Relaxed point defects in AgZnGaSe3 (Cm)

Each is one defect in a periodic cell, named by the atoms that it adds and removes. Nearby atoms may have rearranged, and its site needn't be the most stable one. Unless it was free, the lattice is the bulk crystal's, which may come from another functional.

One Se vacancy (Ag10Ga10Se29Zn10), relaxed in r2SCAN+rVV10:
59
Lattice="-5.1568 0 10.6144 4.1838 -9.9606 5.2931 0 19.9212 0" pbc="T T T"
Ga 0.533 -1.969 3.447
Ga 0.533 1.969 3.447
Ga 0.495 6.013 3.477
Ga 0.46 9.961 3.467
Ga 0.495 13.908 3.477
Se 0.07 3.959 4.842
Se -0.158 7.982 4.817
Se -0.158 11.94 4.817
Se 0.07 15.962 4.842
Se -0.001 0 4.859
Se 3.404 -7.971 6.775
Se 3.396 -4.001 6.788
Se 3.385 0 6.754
Se 3.396 4.001 6.788
Se 3.404 7.971 6.775
Zn 0.996 7.983 7.007
Zn 0.996 11.938 7.007
Zn 1.025 -3.907 7.187
Zn 1.009 0 7.185
Zn 1.025 3.907 7.187
Se 0.211 9.961 8.208
Se 0.277 -5.979 8.252
Se 0.277 5.979 8.252
Ga -2.243 9.961 8.287
Se 0.35 -1.955 8.533
Se 0.35 1.955 8.533
Ga -2.045 -2.02 8.712
Ga -2.045 2.02 8.712
Ga -2.086 6.018 8.732
Ga -2.086 13.903 8.732
Se -2.591 8.059 9.986
Se -2.591 11.863 9.986
Se -2.597 0 10.065
Se -2.617 4.014 10.073
Se -2.617 15.908 10.073
Ag 1.644 -5.902 10.499
Ag 1.644 5.902 10.499
Ag 1.539 9.961 10.485
Ag 0.988 -1.324 11.427
Ag 0.988 1.324 11.427
Se 0.848 -7.917 12.021
Se 0.841 -3.855 11.995
Se 0.841 3.855 11.995
Se 0.848 7.917 12.021
Zn -1.568 -4.014 12.343
Zn -1.485 0 12.256
Zn -1.568 4.014 12.343
Zn -1.572 8.013 12.291
Zn -1.572 11.909 12.291
Se -2.299 -6.017 13.531
Se -2.234 -1.968 13.531
Se -2.234 1.968 13.531
Se -2.299 6.017 13.531
Se -2.313 9.961 13.566
Ag -1.027 -5.978 15.827
Ag -1.027 5.978 15.827
Ag -1.003 9.961 15.841
Ag -0.966 -2.017 15.868
Ag -0.966 2.017 15.868
